Relaxed structures: amorphous Hf58Sr42 oxynitride with 35% N

A learned potential made each cell by melting and quenching, and DFT then relaxed it at 0 K.

A cell of the glass, with its volume free (Hf25N20O38Sr18), relaxed in r2SCAN+rVV10:
101
Lattice="11.6766 0 0 0 11.6766 0 0 0 11.6766" pbc="T T T"
O 0.674 6.007 0.036
Hf 6.866 7.123 0.015
Sr 1.574 0.09 0.131
O 7.555 2.433 0.136
N 8.555 11.622 0.297
Hf 8.403 4.309 0.496
O 10.494 8.909 0.673
O 5.272 7.209 1.141
O 8.382 6.446 1.186
O 3.378 4.167 1.324
O 10.461 4.251 1.409
Hf 6.904 0.687 1.491
Sr 10.117 1.726 1.46
N 2.9 9.508 1.626
Sr 10.776 6.602 1.734
N 5.613 2.195 2
Sr 8.395 9.313 1.971
N 2.861 0.926 2.142
N 5.841 10.814 2.288
O 11.623 0.127 2.374
O 7.974 3.902 2.52
Sr 0.573 9.489 2.523
Hf 3.798 2.775 2.644
Hf 3.701 10.816 2.824
Sr 3.755 7.524 3.024
O 8.022 1.024 3.128
Sr 7.319 6.178 3.371
Hf 1.418 0.98 3.601
O 1.07 7.235 3.629
Hf 6.732 2.752 3.745
O 9.737 6.468 4.005
O 10.334 9.171 4.147
Sr 10.017 0.008 4.236
N 7.196 8.74 4.161
N 4.911 3.635 4.304
Hf 6.328 10.732 4.276
N 2.099 10.95 4.439
O 11.383 2.041 4.482
N 2.596 2.402 4.54
Sr 9.876 4.083 4.519
N 5.229 6.466 4.744
N 4.608 9.712 4.714
O 5.896 1.071 4.947
Hf 11.238 7.282 4.923
Sr 2.343 4.875 5.15
N 7.45 3.874 5.399
Hf 8.651 9.045 5.465
O 8.006 10.909 5.575
Hf 4.158 1.943 5.733
O 11.643 5.472 5.737
Hf 5.665 4.771 5.839
Hf 5.706 8.061 5.877
Hf 3.187 10.3 6.138
O 10.389 0.376 6.49
Hf 0.12 1.862 6.556
O 10.362 8.117 6.59
Sr 8.141 1.336 6.805
N 7.531 8.146 6.932
N 3.913 0.318 7.016
O 1.569 3.33 6.99
O 4.385 3.537 7.034
O 1.909 8.939 7.094
O 4.545 8.994 7.33
O 5.054 6.401 7.382
N 10.465 3.185 7.483
Hf 0.28 4.872 7.686
N 2.156 5.825 7.652
Sr 11.448 10.263 7.79
O 0.921 0.728 7.938
Hf 9.131 7.29 7.995
Hf 3.136 7.575 8.039
O 7.792 5.594 8.174
Hf 2.916 3.918 8.536
O 10.458 5.826 8.617
Hf 9.051 4.077 8.746
O 7.778 2.526 8.846
Sr 6.895 9.628 8.897
Hf 4.016 0.507 9.085
Hf 5.989 5.819 9.122
O 8.808 11.445 9.176
N 9.478 8.604 9.368
O 1.078 4.086 9.544
Sr 11.02 1.357 9.595
O 3.444 2.303 9.667
O 4.247 4.94 9.711
O 5.82 7.588 9.908
O 2.749 7.857 9.92
N 5.847 0.246 10.034
O 3.039 10.92 10.122
Hf 7.68 1.015 10.251
Sr 0.277 7.939 10.326
O 11.393 10.692 10.321
N 9.783 3.796 10.596
N 6.932 5.155 10.905
Hf 9.568 10.062 10.862
Sr 5.149 3.193 11.325
Hf 11.654 4.098 11.357
O 7.558 8.995 11.431
Sr 4.471 9.48 11.364
Sr 3.121 6.091 11.586
O 0.319 2.172 11.668

A cell of the glass, with its volume free (Hf24N20O36Sr18), relaxed in r2SCAN+rVV10:
98
Lattice="11.5723 0 0 0 11.5723 0 0 0 11.5723" pbc="T T T"
O 9.724 6.02 0.027
Hf 7.351 5.922 0.105
Hf 10.874 1.634 0.393
Sr 7.936 11.188 0.421
Sr 4.425 0.23 0.944
Hf 6.422 3.119 0.947
O 2.73 5.6 0.919
O 3.144 9.523 0.971
O 9.129 8.876 1.27
O 7.869 4.389 1.548
N 6.211 7.023 1.541
O 6.359 9.867 1.719
Hf 4.678 5.671 1.768
O 6.568 1.429 1.901
Sr 1.544 7.698 1.869
O 2.993 1.747 1.996
O 11.135 2.992 2
N 10.302 0.405 2.075
Sr 10.073 5.098 2.24
Sr 1.782 3.731 2.442
O 5.379 3.961 2.521
Hf 10.274 10.016 2.599
Hf 7.466 8.336 2.7
Sr 4.263 8.967 3.103
O 3.658 6.608 3.216
Sr 1.948 11.556 3.215
O 0.443 9.533 3.431
O 0.796 5.966 3.535
O 8.472 6.717 3.591
Hf 10.541 1.907 3.653
Sr 6.811 11.407 3.721
Sr 4.465 2.2 3.924
N 8.804 9.794 3.896
O 4.349 11.28 3.918
Sr 7.406 4.428 4.177
O 6.244 8.693 4.233
O 9.689 3.656 4.306
O 0.806 1.882 4.425
O 3.062 4.169 4.584
Hf 2.491 6.092 4.793
O 2.462 8.23 4.855
Sr 10.515 6.451 5.059
N 10.141 0.7 5.285
O 6.622 2.336 5.254
Hf 1.019 9.243 5.685
O 1.83 11.085 5.701
Hf 9.342 10.472 5.813
Sr 7.573 7.76 5.869
N 10.624 8.677 5.913
O 7.407 11.089 6.078
Sr 4.602 10.124 6.198
Hf 0.371 0.75 6.316
O 0.931 5.599 6.47
Sr 10.576 3.702 6.673
O 8.743 5.758 6.736
N 3.518 6.33 6.702
Hf 7.072 1.326 6.861
Sr 2.841 3.647 6.886
O 5.215 0.519 7.368
O 8.655 9.198 7.424
O 0.903 2.262 7.488
N 11.058 10.895 7.557
N 5.941 8.501 7.698
N 1.186 8.568 7.718
O 9.057 1.426 7.906
Hf 1.879 6.712 7.946
Hf 10.677 8.813 7.992
Hf 4.936 6.821 8.051
O 6.339 5.367 8.191
N 6.629 2.302 8.638
Hf 8.406 5.799 8.701
N 9.848 4.268 8.899
Hf 7.388 9.184 8.995
O 10.243 7.035 9.144
N 3.636 3.928 9.223
Hf 10.24 0.079 9.326
Hf 5.333 0.656 9.402
Hf 8.533 2.705 9.457
Hf 5.673 3.894 9.542
N 3.572 7.162 9.54
O 1.263 5.644 9.62
Sr 1.918 2.041 9.817
N 9.558 9.788 9.845
O 3.516 0.173 10.05
N 6.416 10.664 10.052
N 7.641 7.42 10.175
N 7.606 4.348 10.342
Hf 11.033 5.073 10.274
Sr 1.782 9.881 10.416
Hf 3.196 5.431 10.519
N 0.219 0.399 10.617
N 9.205 1.439 10.847
O 5.489 2.11 10.985
Hf 9.853 8.121 11.038
O 0.181 3.431 11.095
Sr 5.14 8.68 11.314
N 5.271 5.015 11.412
O 0.153 8.285 11.557

A cell of the glass, with its volume free (Hf25N20O38Sr18), relaxed in r2SCAN+rVV10:
101
Lattice="11.6694 0 0 0 11.6694 0 0 0 11.6694" pbc="T T T"
Sr 3.126 5.421 0.171
O 6.571 11.617 0.233
Sr 6.911 7.651 0.345
Hf 3.638 1.926 0.38
N 8.793 9.453 0.381
N 0.481 0.73 0.604
Hf 0.744 2.702 0.724
Hf 10.672 10.983 0.795
O 2.152 7.869 1.037
N 5.032 3.201 1.279
N 3.644 0.035 1.408
N 5.469 9.307 1.452
Hf 7.567 10.542 1.567
O 7.924 3.804 1.936
Sr 9.875 5.492 2.003
O 4.557 6.213 1.998
O 9.127 0.035 2.138
N 2.334 2.37 2.086
O 11.154 3.447 2.108
Hf 6.132 4.782 2.117
Hf 3.904 8.199 2.231
Hf 1.729 0.035 2.299
N 0.114 10.24 2.327
O 7.427 6.558 2.597
O 11.018 7.317 2.892
Sr 9.376 2.203 3.137
Hf 0.957 8.487 3.121
O 2.713 9.714 3.201
Hf 4.121 2.725 3.273
O 2.313 6.862 3.389
O 7.237 10.101 3.56
Sr 4.839 10.752 3.659
N 5.458 4.356 3.879
Hf 7.059 7.992 3.995
Hf 3.84 5.869 4.08
N 4.856 7.916 4.138
O 1.341 0.647 4.16
Sr 0.83 3.094 4.173
Sr 10.099 10.5 4.233
O 4.911 1.347 4.421
O 2.995 3.965 4.46
N 10.2 5.133 4.739
O 8.958 8.4 4.838
Hf 10.537 7.219 4.891
Sr 7.689 4.733 5.034
N 0.386 8.653 5.136
O 9.384 0.901 5.233
Sr 7.012 0.47 5.738
N 6.857 6.912 5.692
Sr 1.924 10.694 5.781
O 3.764 6.1 6.094
O 11.226 2.87 6.249
O 6.928 2.842 6.271
Hf 5.083 7.676 6.272
O 5.677 9.763 6.251
Sr 4.618 3.783 6.449
Hf 10.584 4.771 6.689
O 11.316 10.901 6.68
Hf 10.577 1.102 6.916
N 10.733 6.903 7.038
O 8.744 4.649 7.542
Sr 1.794 6.778 7.516
Hf 11.092 9.001 7.477
Sr 8.152 7.4 7.701
O 3.717 8.578 7.716
O 3.297 11.568 7.768
O 6.026 0.365 7.986
O 3.026 2.8 8.012
Hf 4.852 10.353 7.976
Hf 7.724 2.866 8.087
N 8.999 1.27 8.214
O 0.512 4.707 8.169
O 5.644 6.851 8.247
N 0.145 1.482 8.741
O 0.924 8.872 8.71
N 9.525 9.235 8.742
Hf 4.527 1.602 8.753
N 5.952 3.029 9.097
Hf 1.345 3.105 9.089
Hf 4.418 7.833 9.59
Sr 7.82 10.989 9.621
Sr 6.639 5.273 9.749
N 5.617 9.527 9.749
Sr 1.586 11.297 9.686
Sr 10.345 5.314 9.787
Hf 10.136 1.9 9.93
O 2.535 6.871 9.897
O 8.676 3.394 9.996
O 8.554 6.874 10.335
N 4.158 0.694 10.445
Hf 9.878 8.467 10.597
O 11.343 3.391 10.707
O 3.085 9.48 10.703
Hf 1.394 8.251 10.877
N 2.314 3.139 10.953
O 5.113 6.52 10.963
O 11.362 7.081 11.006
O 11.551 9.749 11.044
O 9.382 0.599 11.15
Hf 4.668 10.633 11.565
Sr 7.16 2.261 11.661

A cell of the glass, with its volume free (Hf25N20O38Sr18), relaxed in r2SCAN+rVV10:
101
Lattice="11.582 0 0 0 11.582 0 0 0 11.582" pbc="T T T"
N 7.205 7.468 0.201
N 3.169 0.177 0.332
Hf 1.384 10.748 0.419
O 2.355 5.886 0.503
N 8.664 10.066 0.598
O 6.56 1.45 0.673
O 11.371 4.117 0.791
N 5.375 9.852 0.879
O 9.122 1.212 1.064
Hf 4.58 1.478 1.114
N 0.203 0.323 1.551
Hf 6.949 5.799 1.552
Hf 7.175 9.056 1.697
O 10.514 6.884 1.766
N 8.367 4.396 1.896
Sr 1.21 7.771 1.935
O 3.646 2.998 1.95
Hf 9.906 11.084 2.01
Sr 1.203 2.572 2.141
Hf 10.283 4.975 2.248
O 2.107 10.057 2.365
O 11.055 9.416 2.67
Hf 4.236 9.989 2.674
Sr 3.384 5.277 2.801
N 3.932 7.802 2.823
O 4.797 0.586 2.886
Sr 7.553 1.831 3.007
N 7.662 7.283 2.975
O 8.582 9.819 3.132
N 5.831 5.338 3.271
Hf 9.681 7.975 3.494
Hf 0.729 11.049 3.613
O 11.447 4.084 3.682
N 6 9.515 3.665
N 10.226 0.239 3.976
Hf 5.641 7.487 3.963
O 9.692 5.902 4.145
O 1.524 1.175 4.282
Hf 7.775 5.125 4.271
Sr 3.703 2.163 4.451
O 0.192 7.463 4.595
O 8.228 3.278 4.809
O 3.616 10.39 4.754
O 7.213 0.268 4.885
Hf 8.863 10.737 5.012
Sr 2.599 8.165 5.071
Sr 10.613 2.282 5.307
Hf 0.059 5.543 5.336
O 0.798 9.965 5.315
N 2.011 5.068 5.439
N 9.388 8.695 5.419
Hf 5.533 10.819 5.359
O 5.075 7.627 5.856
O 7.224 5.692 6.028
O 4.638 0.918 6.203
Hf 11.157 8.678 6.326
Sr 2.186 11.446 6.68
O 10.544 4.455 6.803
Sr 7.599 7.829 6.899
Sr 3.989 5.704 7.061
N 9.274 11.003 7.051
Sr 7.643 3.65 7.215
O 11.305 6.864 7.224
N 6.14 10.043 7.184
O 0.022 1.277 7.326
O 2.941 8.161 7.371
Sr 1.207 3.517 7.71
O 6.876 1.517 7.893
O 5.122 3.763 7.994
Hf 4.823 1.843 8.09
Hf 4.702 8.708 8.078
O 0.093 9.708 8.053
N 2.777 1.743 8.167
Hf 7.571 11.333 8.154
Hf 10.738 11.486 8.38
Hf 10.219 5.578 8.628
N 5.573 7.078 8.964
O 8.834 7.248 9.015
O 2.27 5.312 9.232
Sr 1.464 8.045 9.223
O 8.385 4.756 9.297
O 11.171 3.988 9.506
N 9.188 0.517 9.704
N 3.788 9.473 9.752
O 6.664 10.854 9.936
Hf 7.187 6.454 9.983
Hf 2.52 1.352 10.092
O 11.325 6.459 10.129
O 0.796 0.163 10.184
N 4.649 1.51 10.216
Sr 4.165 4.257 10.303
Hf 1.001 4.99 10.802
Hf 4.795 10.833 10.754
O 1.855 3.016 10.913
Sr 10.92 1.964 11.057
Sr 7.885 3.264 11.17
Sr 9.952 8.164 11.178
Hf 7.972 0.095 11.285
O 6.235 4.991 11.302
Sr 4.371 7.632 11.505
O 0.81 8.924 11.471

A cell of the glass, with its volume free (Hf24N20O36Sr18), relaxed in r2SCAN+rVV10:
98
Lattice="11.6611 0 0 0 11.6611 0 0 0 11.6611" pbc="T T T"
O 2.45 1.108 0.127
N 6.152 11.065 0.066
O 1.915 3.833 0.291
Sr 2.924 6.22 0.346
N 6.724 8.118 0.297
Hf 4.788 9.293 0.512
Hf 7.788 9.948 0.572
Hf 10.479 8.678 0.712
O 4.78 2.176 0.923
Hf 9.309 3.374 0.852
O 8.635 5.235 1.398
N 7.847 2.144 1.527
O 0.578 9.01 1.528
Hf 6.382 0.765 1.628
N 11.046 2.865 1.597
O 0.454 5.894 1.595
O 3.679 10.732 1.627
Hf 7.415 6.948 1.818
Hf 3.379 1.161 1.9
O 5.963 5.496 1.872
O 4.223 7.907 1.881
N 8.996 8.385 2.115
Hf 1.102 3.993 2.233
Sr 9.99 0.359 2.39
N 7.566 10.905 2.403
O 2.97 5.312 2.746
O 2.404 2.475 3.007
Sr 10.223 5.971 3.096
Hf 4.603 6.355 3.206
O 5.071 0.898 3.291
Sr 1.398 7.425 3.389
N 6.615 7.72 3.597
Sr 4.537 9.596 3.741
O 0.254 0.846 3.81
Sr 7.143 3.563 3.755
Hf 7.959 9.517 3.831
N 0.255 4.309 4.098
N 9.723 10.4 4.541
O 5.565 5.195 4.647
N 3.574 7.451 4.663
O 8.472 5.325 4.806
Sr 3.197 3.974 4.924
O 11.061 7.41 4.939
Hf 1.169 11.241 5.039
Hf 0.102 2.52 5.073
O 6.545 10.555 5.054
N 3.201 11.067 5.242
Hf 7.043 6.592 5.258
Hf 5.283 0.713 5.354
O 6.808 1.893 5.453
O 8.379 8.174 5.848
Hf 10.308 9.019 5.796
O 9.986 2.64 5.906
Sr 8.646 0.565 6.117
Sr 10.653 5.232 6.061
O 0.617 9.712 6.216
O 3.954 2.015 6.274
N 0.719 0.803 6.546
N 1.238 3.495 6.595
Hf 3.766 6.995 6.569
O 5.885 6.816 6.894
O 3.573 5.04 7.212
Hf 3.565 10.568 7.19
O 5.343 11.374 7.283
O 1.815 6.9 7.389
Sr 6.572 9.15 7.356
Hf 2.299 1.943 7.451
N 3.94 8.697 7.73
O 10.204 9.89 7.782
Hf 0.482 10.861 8.085
Hf 1.681 4.884 8.166
O 2.451 0.006 8.432
Sr 10.326 2.573 8.384
Sr 5.551 4.587 8.424
O 11.285 5.063 8.395
O 8.467 0.6 8.629
Sr 11.131 7.542 8.643
N 2.092 3.03 9.199
Hf 2.532 8.062 9.198
N 1.013 9.328 9.301
O 11.164 0.344 9.374
Sr 6.153 0.449 9.472
N 7.808 9.37 9.503
Hf 9.352 10.721 9.505
O 5.157 2.508 9.734
O 7.218 5.74 9.761
O 1.656 6.316 9.889
Hf 7.912 7.483 10.315
O 9.856 3.272 10.627
O 4.263 4.781 10.691
Hf 3.46 2.967 10.777
N 9.897 7.414 10.839
N 3.505 8.719 10.851
Sr 11.361 5.315 11.003
Sr 0.376 1.98 11.096
Sr 1.746 10.392 11.542
Sr 6.356 4.131 11.61
N 9.739 10.502 11.649

A cell of the glass, with its volume free (Hf25N20O37Sr17), relaxed in r2SCAN+rVV10:
99
Lattice="11.4332 0 0 0 11.4332 0 0 0 11.4332" pbc="T T T"
Hf 6.039 10.018 0.024
N 4.692 3.765 0.105
Sr 3.513 1.049 0.19
N 1.382 2.365 0.211
O 0.213 5.124 0.205
O 8.064 10.121 0.23
Hf 8.474 0.788 0.302
N 6.312 1.038 0.27
O 8.656 2.932 0.301
O 5.662 8.106 0.305
Sr 10.372 9.435 0.298
O 10.503 0.415 0.359
Hf 6.562 3.427 0.706
O 9.973 7.05 0.905
O 7.23 5.264 1.12
Hf 0.439 1.198 1.563
Sr 2.843 4.127 1.612
Hf 0.655 6.736 1.584
O 2.669 6.705 1.598
Sr 9.591 4.685 1.705
Sr 3.43 9.163 1.716
Sr 7.695 7.586 1.911
O 5.607 10.324 2.024
N 1.536 10.976 2.07
O 8.143 0.914 2.394
Hf 5.949 0.953 2.484
O 4.046 1.482 2.525
O 6.374 2.992 2.63
O 10.065 10.478 2.789
O 0.463 5.242 3.124
O 0.218 2.341 3.196
N 0.392 7.909 3.228
Hf 0.37 9.877 3.348
O 6.099 7.358 3.758
N 8.972 5.998 3.93
Hf 8.485 11.158 3.909
O 7.974 9.176 3.982
Sr 5.607 4.865 4.129
Sr 2.774 6.773 4.071
O 3.772 9.359 4.084
Sr 2.95 0.372 4.241
O 2.923 4.277 4.214
N 6.382 0.119 4.408
Hf 5.816 9.357 4.358
Hf 1.14 3.453 4.602
Hf 10.922 6.396 4.73
Sr 8.875 3.383 4.989
O 9.534 0.907 5.116
Hf 7.896 7.266 5.14
O 0.882 10.452 5.176
O 6.586 3.134 5.591
N 11.262 4.498 5.746
O 1.117 7.15 5.888
N 1.482 1.87 6.001
O 4.053 6.773 6.025
Hf 11.252 0.472 6.079
Hf 5.743 1.219 6.111
N 6.336 8.875 6.215
Sr 2.777 9.095 6.201
N 9.581 7.228 6.436
N 6.896 6.019 6.54
N 4.113 0.071 6.723
O 4.623 2.853 7.153
Sr 2.523 5.517 7.341
Hf 5.414 7.459 7.338
Hf 6.496 4.141 7.376
O 6.965 0.842 7.503
Hf 2.92 1.59 7.546
N 8.637 4.142 7.521
Sr 11.363 8.515 7.577
N 10.635 10.89 7.588
Hf 10.64 4.571 7.702
Hf 8.45 6.583 8.078
Sr 8.126 10.107 8.084
N 3.793 8.538 8.373
O 4.976 5.37 8.49
O 2.357 3.218 8.698
O 2.233 0.077 8.775
O 0.388 5.888 8.797
O 6.975 7.686 8.79
Hf 4.028 10.463 8.866
N 10.892 3.147 9.1
O 9.786 8.094 9.326
O 4.368 1.546 9.418
O 6.042 10.588 9.432
Sr 11.344 0.75 9.508
Hf 6.448 1.251 9.477
N 6.607 3.374 9.459
Hf 8.77 3.262 9.597
Hf 4.284 3.711 9.579
N 8.526 1.145 9.725
N 9.013 5.459 9.799
Hf 1.08 3.862 10.25
O 2.75 5.078 10.243
Hf 10.585 6.578 10.377
Sr 6.351 6.177 10.547
Sr 3.067 7.403 10.525
O 3.929 10.184 10.939
O 0.793 7.88 11.242
